Relaxed crystal structures

Ag2InGaTe2Se2 (C2), relaxed in HSE06+D3:
{"group": "C2", "cell": {"a": 8.758, "b": 11.72, "c": 6.093, "beta": 134.26}, "sites": [["Ag", "2a", 0, 0, 0], ["Ag", "2b", 0, 0.7803, 0.5], ["In", "2a", 0, 0.5131, 0], ["Ga", "2b", 0, 0.2739, 0.5], ["Te", "4c", 0.236, 0.148, 0.4872], ["Se", "4c", 0.2243, 0.3872, 0.9618]]}

Cu2GaBSe4 (I-4), relaxed in HSE06+D3:
{"group": "I-4", "cell": {"a": 5.397, "c": 10.274}, "sites": [["Cu", "2a", 0, 0, 0], ["Cu", "2c", 0, 0.5, 0.25], ["Ga", "2b", 0, 0, 0.5], ["B", "2d", 0, 0.5, 0.75], ["Se", "8g", 0.22, 0.2758, 0.8633]]}

Pm2Ga2Se (R-3m), relaxed in HSE06+D3:
{"group": "R-3m", "cell": {"a": 4.153, "c": 22.535}, "sites": [["Pm", "6c", 0, 0, 0.4075], ["Ga", "6c", 0, 0, 0.1761], ["Se", "3a", 0, 0, 0]]}

Sr3Ga2O6 (I4/mmm), relaxed in HSE06+D3:
{"group": "I4/mmm", "cell": {"a": 3.812, "c": 19.932}, "sites": [["Sr", "2a", 0, 0, 0], ["Sr", "4e", 0, 0, 0.1818], ["Ga", "4e", 0, 0, 0.3963], ["O", "4e", 0, 0, 0.3032], ["O", "8g", 0, 0.5, 0.0841]]}

Sr3Ga2O6 (P21), relaxed in HSE06+D3:
{"group": "P2_1", "cell": {"a": 10.64, "b": 5.361, "c": 6.747, "beta": 79.76}, "sites": [["Sr", "2a", 0.1291, 0.0016, 0.3356], ["Sr", "2a", 0.7599, 0.0766, 0.2646], ["Sr", "2a", 0.5987, 0, 0.8297], ["Ga", "2a", 0.0318, 0.4479, 0.1207], ["Ga", "2a", 0.5368, 0.5169, 0.6007], ["O", "2a", 0.2025, 0.3787, 0.0993], ["O", "2a", 0.9463, 0.3023, 0.3479], ["O", "2a", 0.676, 0.323, 0.5934], ["O", "2a", 0.4512, 0.6519, 0.8374], ["O", "2a", 0.0146, 0.7917, 0.1046], ["O", "2a", 0.5927, 0.8095, 0.4635]]}

AgMg2GaTe4 (I-42m), relaxed in HSE06+D3:
{"group": "I-42m", "cell": {"a": 6.329, "c": 12.228}, "sites": [["Ag", "2a", 0, 0, 0], ["Mg", "4d", 0, 0.5, 0.25], ["Ga", "2b", 0, 0, 0.5], ["Te", "8i", 0.2383, 0.2383, 0.3785]]}

Cu2GaBSe4 (I-4), relaxed in HSEsol:
{"group": "I-4", "cell": {"a": 5.405, "c": 10.337}, "sites": [["Cu", "2a", 0, 0, 0], ["Cu", "2c", 0, 0.5, 0.25], ["Ga", "2b", 0, 0, 0.5], ["B", "2d", 0, 0.5, 0.75], ["Se", "8g", 0.2202, 0.2752, 0.8634]]}
